Relaxed structures from a DFT study of a vacancy of Si in SiGe (F-43m); an ordered alloy

They can include metastable forms, forms that only their symmetry keeps from distorting, and reference structures, such as a clean host or a free molecule. Many lattices were held, and may come from another functional. Learned potentials proposed many of the starting structures, and made any amorphous part.

A supercell with the defect (108 Ge and 107 Si atoms, charge -3, net moment 1 μB), relaxed in HSE06:
215
Lattice="-0.0001 0 -16.6403 16.6402 0 0.0001 0 -16.6402 0" pbc="T T T"
Ge 13.873 -8.316 -16.638
Ge 11.087 -5.55 -16.638
Ge 0.009 -5.504 -16.627
Ge 13.868 -2.786 -16.629
Si 1.355 -15.371 -15.37
Si 6.915 -15.27 -15.271
Si 12.492 -15.26 -15.259
Si 4.141 -12.507 -15.273
Si 9.706 -12.485 -15.258
Si 15.261 -12.502 -15.263
Si 1.386 -9.707 -15.26
Si 6.922 -9.711 -15.257
Si 12.486 -9.711 -15.256
Si 4.155 -6.914 -15.257
Si 9.699 -6.938 -15.254
Si 15.266 -6.919 -15.262
Si 6.919 -4.159 -15.255
Si 12.471 -4.162 -15.252
Si 1.462 -4.089 -15.325
Si 4.099 -1.463 -15.336
Si 9.702 -1.388 -15.257
Si 15.284 -1.37 -15.3
Ge 0.026 -13.928 -13.928
Ge 5.539 -13.876 -13.877
Ge 11.097 -13.873 -13.873
Ge 2.772 -11.105 -13.879
Ge 8.316 -11.096 -13.872
Ge 13.877 -11.105 -13.873
Ge 0 -8.316 -13.869
Ge 5.536 -8.315 -13.875
Ge 11.095 -8.322 -13.869
Ge 2.746 -5.524 -13.889
Ge 8.312 -5.544 -13.87
Ge 13.869 -5.546 -13.868
Ge 0.008 -2.787 -13.908
Ge 5.523 -2.752 -13.894
Ge 11.086 -2.776 -13.863
Ge 2.778 -0.028 -13.922
Ge 8.31 -0.001 -13.871
Ge 13.88 -0.022 -13.885
Si 4.141 -15.272 -12.506
Si 9.706 -15.259 -12.485
Si 15.262 -15.265 -12.501
Si 1.381 -12.509 -12.509
Si 6.927 -12.486 -12.488
Si 12.485 -12.486 -12.483
Si 4.153 -9.709 -12.487
Si 9.705 -9.709 -12.483
Si 15.258 -9.71 -12.484
Si 1.393 -6.926 -12.487
Si 6.925 -6.932 -12.482
Si 12.483 -6.933 -12.481
Si 4.155 -4.157 -12.499
Si 9.699 -4.161 -12.476
Si 15.266 -4.152 -12.493
Si 1.383 -1.391 -12.511
Si 6.922 -1.395 -12.489
Si 12.484 -1.388 -12.485
Ge 2.772 -13.877 -11.105
Ge 8.318 -13.87 -11.098
Ge 13.879 -13.875 -11.103
Ge 0.005 -11.106 -11.104
Ge 5.543 -11.095 -11.098
Ge 11.095 -11.096 -11.096
Ge 2.768 -8.318 -11.095
Ge 8.316 -8.318 -11.097
Ge 13.87 -8.321 -11.092
Ge 0 -5.545 -11.096
Ge 5.536 -5.539 -11.099
Ge 11.095 -5.545 -11.091
Ge 2.767 -2.77 -11.106
Ge 8.311 -2.77 -11.091
Ge 13.873 -2.775 -11.097
Ge 0.008 -0.009 -11.105
Ge 5.537 -0.003 -11.104
Ge 11.097 -0.003 -11.095
Si 1.387 -15.26 -9.707
Si 6.926 -15.257 -9.713
Si 12.491 -15.259 -9.708
Si 4.155 -12.484 -9.712
Si 9.707 -12.483 -9.708
Si 15.26 -12.487 -9.707
Si 1.387 -9.706 -9.707
Si 6.93 -9.706 -9.708
Si 12.482 -9.708 -9.705
Si 4.153 -6.927 -9.705
Si 9.705 -6.931 -9.705
Si 15.258 -6.93 -9.703
Si 1.386 -4.154 -9.706
Si 6.922 -4.156 -9.703
Si 12.486 -4.158 -9.702
Si 4.151 -1.387 -9.708
Si 9.708 -1.387 -9.709
Si 15.26 -1.388 -9.706
Ge 0.004 -13.872 -8.312
Ge 5.541 -13.871 -8.32
Ge 11.1 -13.869 -8.323
Ge 2.771 -11.093 -8.32
Ge 8.319 -11.094 -8.32
Ge 13.873 -11.094 -8.319
Ge 0.005 -8.309 -8.307
Ge 5.542 -8.315 -8.319
Ge 11.095 -8.318 -8.317
Ge 2.771 -5.536 -8.309
Ge 8.315 -5.541 -8.318
Ge 13.877 -5.541 -8.309
Ge 0.008 -2.767 -8.307
Ge 5.536 -2.77 -8.31
Ge 11.096 -2.77 -8.316
Ge 2.77 -0.003 -8.307
Ge 8.319 -0.001 -8.326
Ge 13.877 0 -8.311
Si 4.161 -15.253 -6.921
Si 9.707 -15.254 -6.938
Si 15.273 -15.268 -6.912
Si 1.397 -12.486 -6.928
Si 6.93 -12.48 -6.934
Si 12.489 -12.484 -6.93
Si 4.155 -9.701 -6.93
Si 9.707 -9.705 -6.93
Si 15.26 -9.706 -6.926
Si 1.381 -6.904 -6.904
Si 6.927 -6.926 -6.927
Si 12.485 -6.93 -6.928
Si 9.706 -4.156 -6.928
Si 15.261 -4.151 -6.912
Si 4.141 -4.14 -6.906
Si 1.386 -1.383 -6.903
Si 6.931 -1.378 -6.932
Si 12.488 -1.389 -6.925
Ge 0.018 -16.633 -5.496
Ge 2.754 -13.885 -5.528
Ge 8.321 -13.866 -5.548
Ge 13.874 -13.872 -5.541
Ge 0.003 -11.101 -5.542
Ge 5.541 -11.093 -5.543
Ge 11.101 -11.091 -5.545
Ge 2.772 -8.309 -5.537
Ge 8.317 -8.315 -5.543
Ge 13.879 -8.31 -5.539
Ge 0.025 -5.485 -5.485
Ge 5.539 -5.537 -5.538
Ge 11.098 -5.54 -5.54
Ge 8.312 -2.772 -5.543
Ge 13.886 -2.753 -5.524
Ge 2.78 -2.743 -5.49
Ge 5.539 -0.014 -5.533
Ge 11.093 0.001 -5.547
Si 12.48 -15.258 -4.156
Si 6.93 -15.25 -4.164
Si 4.161 -12.493 -4.161
Si 9.707 -12.476 -4.16
Si 1.387 -9.707 -4.154
Si 6.926 -9.7 -4.157
Si 12.491 -9.705 -4.155
Si 9.706 -6.928 -4.155
Si 12.492 -4.155 -4.154
Si 9.704 -1.385 -4.157
Si 1.477 -15.323 -4.09
Si 15.273 -12.502 -4.146
Si 4.141 -6.907 -4.141
Si 15.262 -6.913 -4.149
Si 6.915 -4.143 -4.144
Si 15.296 -1.414 -4.102
Si 4.116 -1.303 -4.095
Si 1.354 -4.042 -4.042
Ge 13.878 -16.636 -2.778
Ge 0.018 -13.918 -2.781
Ge 5.539 -13.88 -2.76
Ge 11.093 -13.866 -2.774
Ge 2.77 -11.106 -2.77
Ge 8.319 -11.087 -2.772
Ge 13.878 -11.103 -2.774
Ge 0.008 -8.309 -2.766
Ge 5.537 -8.309 -2.77
Ge 11.097 -8.317 -2.77
Ge 8.311 -5.542 -2.772
Ge 13.881 -5.528 -2.752
Ge 5.503 -2.763 -2.768
Ge 11.096 -2.77 -2.769
Ge 8.31 -0.003 -2.771
Ge 2.777 -5.49 -2.746
Ge 0.115 -2.534 -2.521
Ge 2.574 -0.223 -2.548
Si 4.117 -15.318 -1.47
Si 9.704 -15.256 -1.388
Si 15.296 -15.312 -1.36
Si 1.387 -12.511 -1.391
Si 6.931 -12.481 -1.395
Si 12.488 -12.488 -1.385
Si 4.151 -9.706 -1.387
Si 9.708 -9.704 -1.386
Si 15.26 -9.708 -1.386
Si 1.383 -6.902 -1.382
Si 6.921 -6.923 -1.378
Si 12.484 -6.928 -1.386
Si 9.702 -4.157 -1.385
Si 15.286 -4.112 -1.405
Si 6.909 -1.385 -1.389
Si 12.494 -1.388 -1.385
Si 4.098 -4.076 -1.311
Ge 2.536 -2.532 -0.238
Ge 0.113 -0.251 -0.233
Ge 2.78 -13.923 -0.03
Ge 8.312 -13.87 -0.001
Ge 13.886 -13.891 -0.021
Ge 0.008 -11.107 -0.007
Ge 5.537 -11.103 -0.003
Ge 11.096 -11.097 -0.003
Ge 2.768 -8.307 -0.004
Ge 8.311 -8.322 -0.003
Ge 5.522 -5.518 -0.022
Ge 8.307 -2.769 -0.005
Ge 5.502 -0.005 -0.01
Ge 11.097 -0.005 -0.003
